Relaxed structures from a DFT study of CH4 adsorbed on bare monoclinic ZrO2(-111)

They can include metastable forms and reference structures, such as a clean host or a free molecule. Learned potentials proposed many of the starting structures, and made any amorphous part.

A slab (CH4O72Zr36), relaxed in r2SCAN+rVV10 with the first 36 atoms held:
113
Lattice="11.9703 0 0 -4.9808 11.1149 0 0 0 26" pbc="T T F"
O 8.003 3.232 5
O 2.352 6.937 5
O -3.298 10.642 5
O 10.682 0.442 5.446
O 5.032 4.147 5.446
O -0.619 7.852 5.446
O 4.436 0.532 5.537
O -1.214 4.237 5.537
O 5.106 7.942 5.537
O 8.232 0.659 5.926
Zr 9.528 2.347 5.899
O 2.582 4.364 5.926
Zr 3.877 6.052 5.899
O -3.069 8.069 5.926
Zr -1.773 9.757 5.899
O 1.8 2.027 6.142
O 8.12 5.732 6.142
O 2.47 9.437 6.142
Zr 3.832 2.599 6.155
Zr -1.819 6.304 6.155
Zr 4.501 10.009 6.155
Zr 6.307 0.128 6.431
Zr 0.589 0.353 6.428
Zr 0.657 3.833 6.431
Zr 6.909 4.058 6.428
Zr 6.976 7.538 6.431
Zr 1.258 7.763 6.428
O 5.876 2.143 6.948
O 0.226 5.848 6.948
O 6.546 9.553 6.948
O -0.562 2.257 7.149
O 5.758 5.962 7.149
O 0.108 9.667 7.149
O 8.593 3.098 7.498
O 2.943 6.803 7.498
O -2.708 10.508 7.498
O 3.775 2.958 8.14
O -1.875 6.66 8.138
O 4.446 10.367 8.138
O 6.692 0.216 8.511
O 1.045 3.92 8.511
O 7.363 7.626 8.51
O 0.241 0.303 8.738
O 6.561 4.008 8.738
O 0.91 7.712 8.738
Zr -0.107 5.772 9.049
Zr 6.211 9.478 9.049
Zr 5.538 2.071 9.054
O 4.249 0.472 9.202
O -1.399 4.178 9.201
O 4.918 7.884 9.196
Zr -0.277 2.292 9.289
Zr 6.042 5.996 9.288
Zr 0.392 9.701 9.288
Zr 8.618 3.608 9.517
Zr 2.967 7.315 9.517
Zr -2.684 11.018 9.518
O 9.741 1.721 9.605
O 4.091 5.428 9.61
O -1.561 9.131 9.603
Zr 8.449 0.126 9.755
Zr 2.804 3.829 9.766
Zr -2.851 7.537 9.756
O 1.779 1.893 10.073
O 8.099 5.597 10.069
O 2.447 9.304 10.067
O 7.299 1.978 10.293
O 1.648 5.682 10.298
O -4.005 9.386 10.297
O 4.561 2.938 10.679
O -1.086 6.646 10.67
O 5.233 10.349 10.671
O -0.253 2.804 11.31
O 6.073 6.528 11.304
O 0.416 10.211 11.309
O 8.91 3.643 11.656
O 3.25 7.356 11.655
O -2.401 11.048 11.654
O 8.113 0.053 11.856
O 2.466 3.757 11.871
O -3.185 7.463 11.859
Zr 1.432 1.841 12.376
Zr 7.683 2.067 12.37
Zr 7.754 5.548 12.368
Zr 2.033 5.777 12.375
Zr 2.102 9.255 12.377
Zr -3.617 9.476 12.377
O 6.539 3.876 12.61
O 0.219 0.168 12.659
Zr 4.51 3.301 12.678
Zr -1.142 7.005 12.652
O 0.889 7.58 12.663
Zr 5.178 10.712 12.652
O 5.762 1.539 12.892
Zr -1.186 3.553 12.909
O 0.108 5.244 12.889
Zr 5.131 7.261 12.903
O 6.432 8.948 12.9
Zr -0.518 10.961 12.907
O 9.551 1.663 13.273
O 3.899 5.387 13.268
O -1.747 9.074 13.274
O 3.303 1.736 13.357
O -2.344 5.458 13.362
O 3.978 9.164 13.361
O 0.336 2.664 13.807
O 6.645 6.35 13.805
O 1.007 10.077 13.807
H 5.621 4.239 15.017
H 4.381 2.922 15.276
C 5.244 3.46 15.682
H 6.031 2.739 15.894
H 4.919 3.939 16.603

A slab (CH4O72Zr36), relaxed in r2SCAN+rVV10 with the first 36 atoms held:
113
Lattice="11.9703 0 0 -4.9808 11.1149 0 0 0 26" pbc="T T F"
O 8.003 3.232 5
O 2.352 6.937 5
O -3.298 10.642 5
O 10.682 0.442 5.446
O 5.032 4.147 5.446
O -0.619 7.852 5.446
O 4.436 0.532 5.537
O -1.214 4.237 5.537
O 5.106 7.942 5.537
O 8.232 0.659 5.926
Zr 9.528 2.347 5.899
O 2.582 4.364 5.926
Zr 3.877 6.052 5.899
O -3.069 8.069 5.926
Zr -1.773 9.757 5.899
O 1.8 2.027 6.142
O 8.12 5.732 6.142
O 2.47 9.437 6.142
Zr 3.832 2.599 6.155
Zr -1.819 6.304 6.155
Zr 4.501 10.009 6.155
Zr 6.307 0.128 6.431
Zr 0.589 0.353 6.428
Zr 0.657 3.833 6.431
Zr 6.909 4.058 6.428
Zr 6.976 7.538 6.431
Zr 1.258 7.763 6.428
O 5.876 2.143 6.948
O 0.226 5.848 6.948
O 6.546 9.553 6.948
O -0.562 2.257 7.149
O 5.758 5.962 7.149
O 0.108 9.667 7.149
O 8.593 3.098 7.498
O 2.943 6.803 7.498
O -2.708 10.508 7.498
O 3.775 2.958 8.14
O -1.875 6.66 8.138
O 4.446 10.368 8.138
O 6.692 0.216 8.51
O 1.045 3.92 8.511
O 7.363 7.626 8.51
O 0.241 0.303 8.738
O 6.56 4.008 8.738
O 0.91 7.712 8.738
Zr -0.108 5.772 9.049
Zr 6.211 9.478 9.049
Zr 5.537 2.071 9.054
O 4.249 0.472 9.202
O -1.4 4.178 9.201
O 4.918 7.884 9.196
Zr -0.277 2.292 9.289
Zr 6.041 5.996 9.289
Zr 0.392 9.701 9.288
Zr 8.618 3.608 9.518
Zr 2.967 7.315 9.517
Zr -2.684 11.018 9.518
O 9.741 1.721 9.605
O 4.091 5.428 9.61
O -1.561 9.131 9.604
Zr 8.449 0.126 9.755
Zr 2.804 3.829 9.766
Zr -2.851 7.537 9.756
O 1.778 1.893 10.073
O 8.099 5.597 10.07
O 2.447 9.304 10.067
O 7.299 1.978 10.294
O 1.647 5.682 10.298
O -4.005 9.387 10.297
O 4.56 2.937 10.679
O -1.086 6.646 10.67
O 5.232 10.349 10.671
O -0.254 2.805 11.309
O 6.072 6.527 11.304
O 0.416 10.213 11.309
O 8.909 3.643 11.657
O 3.249 7.356 11.654
O -2.401 11.048 11.654
O 8.113 0.053 11.856
O 2.466 3.758 11.871
O -3.186 7.463 11.859
Zr 1.431 1.841 12.375
Zr 7.682 2.067 12.371
Zr 7.754 5.548 12.369
Zr 2.032 5.777 12.375
Zr 2.102 9.255 12.377
Zr -3.618 9.476 12.377
O 6.538 3.877 12.611
O 0.218 0.168 12.658
Zr 4.509 3.3 12.678
Zr -1.142 7.005 12.652
O 0.888 7.58 12.662
Zr 5.178 10.712 12.653
O 5.761 1.54 12.895
Zr -1.187 3.554 12.909
O 0.107 5.244 12.89
Zr 5.13 7.261 12.902
O 6.431 8.948 12.9
Zr -0.519 10.961 12.907
O 9.551 1.663 13.273
O 3.898 5.388 13.266
O -1.748 9.075 13.274
O 3.302 1.735 13.356
O -2.345 5.458 13.362
O 3.978 9.164 13.361
O 0.336 2.664 13.806
O 6.644 6.35 13.805
O 1.006 10.077 13.806
H 5.603 4.235 15.007
H 4.321 2.962 15.287
C 5.193 3.487 15.689
H 5.956 2.752 15.936
H 4.869 4.007 16.588

A slab (CH4O72Zr36), relaxed in r2SCAN+rVV10 with the first 36 atoms held:
113
Lattice="11.9703 0 0 -4.9808 11.1149 0 0 0 26" pbc="T T F"
O 8.003 3.232 5
O 2.352 6.937 5
O -3.298 10.642 5
O 10.682 0.442 5.446
O 5.032 4.147 5.446
O -0.619 7.852 5.446
O 4.436 0.532 5.537
O -1.214 4.237 5.537
O 5.106 7.942 5.537
O 8.232 0.659 5.926
Zr 9.528 2.347 5.899
O 2.582 4.364 5.926
Zr 3.877 6.052 5.899
O -3.069 8.069 5.926
Zr -1.773 9.757 5.899
O 1.8 2.027 6.142
O 8.12 5.732 6.142
O 2.47 9.437 6.142
Zr 3.832 2.599 6.155
Zr -1.819 6.304 6.155
Zr 4.501 10.009 6.155
Zr 6.307 0.128 6.431
Zr 0.589 0.353 6.428
Zr 0.657 3.833 6.431
Zr 6.909 4.058 6.428
Zr 6.976 7.538 6.431
Zr 1.258 7.763 6.428
O 5.876 2.143 6.948
O 0.226 5.848 6.948
O 6.546 9.553 6.948
O -0.562 2.257 7.149
O 5.758 5.962 7.149
O 0.108 9.667 7.149
O 8.593 3.098 7.498
O 2.943 6.803 7.498
O -2.708 10.508 7.498
O 3.775 2.958 8.14
O -1.875 6.66 8.138
O 4.446 10.368 8.138
O 6.692 0.216 8.51
O 1.045 3.921 8.511
O 7.363 7.626 8.51
O 0.241 0.303 8.738
O 6.56 4.008 8.738
O 0.91 7.712 8.738
Zr -0.108 5.772 9.049
Zr 6.211 9.478 9.049
Zr 5.537 2.071 9.054
O 4.249 0.472 9.201
O -1.399 4.178 9.2
O 4.918 7.884 9.195
Zr -0.277 2.292 9.289
Zr 6.041 5.996 9.288
Zr 0.392 9.702 9.288
Zr 8.618 3.609 9.517
Zr 2.967 7.316 9.516
Zr -2.684 11.018 9.518
O 9.741 1.721 9.605
O 4.091 5.428 9.61
O -1.561 9.131 9.604
Zr 8.449 0.127 9.755
Zr 2.804 3.829 9.766
Zr -2.851 7.537 9.756
O 1.778 1.893 10.073
O 8.099 5.597 10.069
O 2.447 9.304 10.066
O 7.299 1.978 10.293
O 1.648 5.682 10.298
O -4.005 9.387 10.297
O 4.56 2.936 10.679
O -1.086 6.646 10.67
O 5.233 10.349 10.671
O -0.254 2.805 11.309
O 6.073 6.529 11.303
O 0.416 10.213 11.309
O 8.909 3.643 11.656
O 3.249 7.356 11.654
O -2.401 11.048 11.654
O 8.113 0.053 11.856
O 2.466 3.758 11.871
O -3.186 7.463 11.859
Zr 1.431 1.841 12.376
Zr 7.683 2.067 12.37
Zr 7.754 5.549 12.368
Zr 2.032 5.777 12.375
Zr 2.102 9.255 12.376
Zr -3.617 9.476 12.377
O 6.539 3.877 12.608
O 0.218 0.168 12.658
Zr 4.51 3.301 12.678
Zr -1.142 7.005 12.652
O 0.888 7.581 12.662
Zr 5.178 10.712 12.652
O 5.762 1.54 12.895
Zr -1.187 3.554 12.909
O 0.107 5.244 12.89
Zr 5.13 7.261 12.902
O 6.432 8.948 12.901
Zr -0.518 10.962 12.907
O 9.551 1.663 13.273
O 3.899 5.389 13.265
O -1.747 9.075 13.274
O 3.303 1.735 13.356
O -2.345 5.458 13.362
O 3.978 9.165 13.36
O 0.336 2.664 13.806
O 6.644 6.35 13.804
O 1.007 10.077 13.806
H 5.611 4.253 15.002
H 4.35 2.958 15.28
C 5.215 3.496 15.681
H 5.991 2.771 15.922
H 4.886 4.005 16.585

A slab (CH4O72Zr36), relaxed in r2SCAN+rVV10 with the first 36 atoms held:
113
Lattice="11.9703 0 0 -4.9808 11.1149 0 0 0 26" pbc="T T F"
O 8.003 3.232 5
O 2.352 6.937 5
O -3.298 10.642 5
O 10.682 0.442 5.446
O 5.032 4.147 5.446
O -0.619 7.852 5.446
O 4.436 0.532 5.537
O -1.214 4.237 5.537
O 5.106 7.942 5.537
O 8.232 0.659 5.926
Zr 9.528 2.347 5.899
O 2.582 4.364 5.926
Zr 3.877 6.052 5.899
O -3.069 8.069 5.926
Zr -1.773 9.757 5.899
O 1.8 2.027 6.142
O 8.12 5.732 6.142
O 2.47 9.437 6.142
Zr 3.832 2.599 6.155
Zr -1.819 6.304 6.155
Zr 4.501 10.009 6.155
Zr 6.307 0.128 6.431
Zr 0.589 0.353 6.428
Zr 0.657 3.833 6.431
Zr 6.909 4.058 6.428
Zr 6.976 7.538 6.431
Zr 1.258 7.763 6.428
O 5.876 2.143 6.948
O 0.226 5.848 6.948
O 6.546 9.553 6.948
O -0.562 2.257 7.149
O 5.758 5.962 7.149
O 0.108 9.667 7.149
O 8.593 3.098 7.498
O 2.943 6.803 7.498
O -2.708 10.508 7.498
O 3.775 2.957 8.141
O -1.875 6.659 8.138
O 4.446 10.367 8.137
O 6.691 0.217 8.51
O 1.045 3.92 8.511
O 7.363 7.625 8.51
O 0.241 0.303 8.738
O 6.56 4.008 8.738
O 0.91 7.711 8.738
Zr -0.108 5.772 9.049
Zr 6.211 9.477 9.049
Zr 5.538 2.071 9.055
O 4.25 0.473 9.205
O -1.399 4.177 9.202
O 4.919 7.883 9.198
Zr -0.276 2.291 9.29
Zr 6.041 5.995 9.289
Zr 0.391 9.701 9.288
Zr 8.618 3.609 9.517
Zr 2.967 7.315 9.516
Zr -2.684 11.018 9.518
O 9.741 1.721 9.604
O 4.09 5.428 9.608
O -1.562 9.13 9.601
Zr 8.449 0.126 9.754
Zr 2.803 3.829 9.767
Zr -2.852 7.535 9.757
O 1.779 1.892 10.074
O 8.098 5.596 10.07
O 2.447 9.305 10.065
O 7.299 1.979 10.293
O 1.647 5.681 10.298
O -4.006 9.386 10.297
O 4.563 2.941 10.682
O -1.086 6.647 10.67
O 5.233 10.35 10.67
O -0.254 2.801 11.311
O 6.069 6.517 11.307
O 0.413 10.204 11.309
O 8.906 3.643 11.657
O 3.246 7.358 11.653
O -2.403 11.047 11.655
O 8.113 0.051 11.855
O 2.466 3.756 11.872
O -3.188 7.461 11.859
Zr 1.432 1.84 12.378
Zr 7.684 2.066 12.37
Zr 7.751 5.546 12.374
Zr 2.031 5.777 12.374
Zr 2.1 9.254 12.377
Zr -3.619 9.474 12.377
O 6.54 3.872 12.635
O 0.219 0.167 12.662
Zr 4.509 3.297 12.68
Zr -1.144 7.003 12.653
O 0.888 7.579 12.667
Zr 5.178 10.71 12.652
O 5.761 1.531 12.878
Zr -1.187 3.552 12.909
O 0.106 5.242 12.888
Zr 5.127 7.259 12.903
O 6.429 8.946 12.894
Zr -0.522 10.958 12.905
O 9.552 1.662 13.273
O 3.897 5.39 13.262
O -1.749 9.072 13.274
O 3.306 1.734 13.358
O -2.346 5.457 13.363
O 3.977 9.163 13.361
O 0.337 2.665 13.808
O 6.644 6.355 13.808
O 1.005 10.078 13.807
H 5.561 4.358 15.169
H 5.41 2.563 15.283
H 3.999 3.606 15.633
C 5.085 3.524 15.688
H 5.379 3.559 16.735
